Relaxed crystal structures

CrF5 (Pbcm), relaxed in r2SCAN+U+rVV10:
{"group": "Pbcm", "cell": {"a": 7.477, "b": 7.506, "c": 5.501}, "sites": [["Cr", "4d", 0.2409, 0.0885, 0.25], ["F", "4c", 0.1511, 0.25, 0], ["F", "4d", 0.0245, 0.0216, 0.25], ["F", "4d", 0.4194, 0.2278, 0.25], ["F", "8e", 0.3141, 0.5507, 0.5254]]}

CrF4 (P42/mnm), relaxed in r2SCAN+U+rVV10:
{"group": "P4_2/mnm", "cell": {"a": 7.936, "c": 3.78}, "sites": [["Cr", "4f", 0.1388, 0.1388, 0], ["F", "4g", 0.1029, -0.1029, 0], ["F", "4g", 0.6305, 0.3695, 0], ["F", "8i", 0.3511, 0.1122, 0]]}

CrRuF8 (P-1), relaxed in r2SCAN+U+rVV10:
{"group": "P-1", "cell": {"a": 8.542, "b": 8.604, "c": 7.208, "alpha": 100.33, "beta": 99.62, "gamma": 67.82}, "sites": [["Cr", "2i", 0.7682, 0.2386, 0.4948], ["Cr", "2i", 0.6943, 0.7002, 0.127], ["Ru", "2i", 0.2462, 0.7573, 0.9997], ["Ru", "2i", 0.692, 0.6902, 0.6221], ["F", "2i", 0.6763, 0.3241, 0.2497], ["F", "2i", 0.1727, 0.8275, 0.2501], ["F", "2i", 0.9719, 0.1552, 0.108], ["F", "2i", 0.1537, 0.9674, 0.6168], ["F", "2i", 0.6527, 0.479, 0.6134], ["F", "2i", 0.4809, 0.6532, 0.1157], ["F", "2i", 0.7775, 0.4593, 1.0071], ["F", "2i", 0.4558, 0.7796, 0.5093], ["F", "2i", 0.9482, 0.2893, 0.5023], ["F", "2i", 0.2879, 0.9493, 0.0067], ["F", "2i", 0.7618, 0.6123, 0.3711], ["F", "2i", 0.6121, 0.7607, 0.8698], ["F", "2i", 0.1082, 0.291, 0.8836], ["F", "2i", 0.2818, 0.1114, 0.3773], ["F", "2i", 0.9072, 0.5916, 0.7312], ["F", "2i", 0.59, 0.9039, 0.2342]]}

AgCrF7 (C2/m), relaxed in r2SCAN+U+rVV10:
{"group": "C2/m", "cell": {"a": 7.079, "b": 7.629, "c": 9.766, "beta": 91.15}, "sites": [["Ag", "4e", 0.25, 0.25, 0], ["Cr", "4i", 0.0942, 0, 0.2882], ["F", "4i", 0.3104, 0, 0.9469], ["F", "8j", 0.0464, 0.1737, 0.1476], ["F", "8j", 0.141, 0.1631, 0.4042], ["F", "4i", 0.3192, 0, 0.2226], ["F", "4i", 0.856, 0, 0.3045]]}

Cr4OF14 (C2/m), relaxed in r2SCAN+U+rVV10:
{"group": "C2/m", "cell": {"a": 8.904, "b": 3.775, "c": 13.669, "beta": 108.93}, "sites": [["O", "2a", 0, 0, 0], ["Cr", "4i", 0.9598, 0, 0.1156], ["Cr", "4i", 0.183, 0, 0.3422], ["F", "4i", 0.7524, 0, 0.0732], ["F", "4i", 0.182, 0, 0.2009], ["F", "4i", 0.9607, 0, 0.2557], ["F", "4i", 0.3847, 0, 0.3868], ["F", "4i", 0.128, 0, 0.4505], ["F", "4i", 0.4653, 0, 0.1258], ["F", "4i", 0.6768, 0, 0.3353]]}

CuCrF8 (Cmcm), relaxed in r2SCAN+U+rVV10:
{"group": "Cmcm", "cell": {"a": 13.168, "b": 11.818, "c": 7.128}, "sites": [["Cu", "8e", 0.1092, 0, 0], ["Cr", "8g", 0.3052, 0.147, 0.25], ["F", "8f", 0, 0.0996, 0.0519], ["F", "8g", 0.1099, 0.9491, 0.25], ["F", "16h", 0.2068, 0.1103, 0.0537], ["F", "16h", 0.3896, 0.1808, 0.0772], ["F", "8g", 0.2401, 0.27, 0.25], ["F", "8g", 0.3268, 1.005, 0.25]]}

CuCrF8 (I4/m), relaxed in r2SCAN+D4:
{"group": "I4/m", "cell": {"a": 17.383, "c": 7.135}, "sites": [["Cu", "16i", 0.1421, 0.541, 0.25], ["Cr", "8h", 0.2714, 0.6609, 0], ["Cr", "8h", 0.9901, 0.8146, 0], ["F", "16i", 0.0491, 0.589, 0.1886], ["F", "8h", 0.1509, 0.5076, 0], ["F", "8h", 0.926, 0.6308, 0], ["F", "16i", 0.1955, 0.6327, 0.1915], ["F", "16i", 0.0083, 0.7357, 0.1912], ["F", "16i", 0.3346, 0.6861, 0.1725], ["F", "16i", 0.9756, 0.881, 0.173], ["F", "8h", 0.2209, 0.7439, 0], ["F", "8h", 0.0871, 0.8185, 0], ["F", "8h", 0.2934, 0.5659, 0], ["F", "8h", 0.8991, 0.7799, 0]]}

CuCrF8 (Cmcm), relaxed in r2SCAN+U+rVV10:
{"group": "Cmcm", "cell": {"a": 14.815, "b": 9.288, "c": 7.363}, "sites": [["Cu", "8f", 0, 0.1559, 0.0038], ["Cr", "8g", 0.1714, 0.3375, 0.25], ["F", "8e", 0.0833, 0, 0], ["F", "4c", 0, 0.1257, 0.25], ["F", "4c", 0, 0.8147, 0.25], ["F", "16h", 0.0898, 0.2962, 0.0431], ["F", "16h", 0.2486, 0.3777, 0.0859], ["F", "8g", 0.1862, 0.1569, 0.25], ["F", "8g", 0.1147, 0.4957, 0.25]]}

CuCrF8 (P-1), relaxed in r2SCAN+U+rVV10:
{"group": "P-1", "cell": {"a": 4.959, "b": 5.028, "c": 10.318, "alpha": 101.89, "beta": 90.76, "gamma": 90.45}, "sites": [["Cu", "1a", 0, 0, 0], ["Cu", "1e", 0.5, 0.5, 0], ["Cr", "2i", 0.2499, 0.4084, 0.3118], ["F", "2i", 0.1842, 0.2931, 0.9562], ["F", "2i", 0.6859, 0.2031, 0.0367], ["F", "2i", 0.1098, 0.1029, 0.1784], ["F", "2i", 0.4, 0.5891, 0.1792], ["F", "2i", 0.3772, 0.6758, 0.4268], ["F", "2i", 0.1156, 0.2551, 0.43], ["F", "2i", 0.9615, 0.562, 0.278], ["F", "2i", 0.5357, 0.222, 0.2921]]}

CuCrF8 (I4/m), relaxed in r2SCAN+U+rVV10:
{"group": "I4/m", "cell": {"a": 17.244, "c": 7.116}, "sites": [["Cu", "16i", 0.1429, 0.5415, 0.25], ["Cr", "8h", 0.2732, 0.6619, 0], ["Cr", "8h", 0.9895, 0.8163, 0], ["F", "16i", 0.0492, 0.5894, 0.1875], ["F", "8h", 0.1519, 0.5074, 0], ["F", "8h", 0.925, 0.6311, 0], ["F", "16i", 0.1964, 0.6339, 0.1916], ["F", "16i", 0.0086, 0.7369, 0.1914], ["F", "16i", 0.3371, 0.687, 0.1731], ["F", "16i", 0.9741, 0.883, 0.1737], ["F", "8h", 0.2227, 0.7458, 0], ["F", "8h", 0.0872, 0.8209, 0], ["F", "8h", 0.2948, 0.566, 0], ["F", "8h", 0.8982, 0.7802, 0]]}
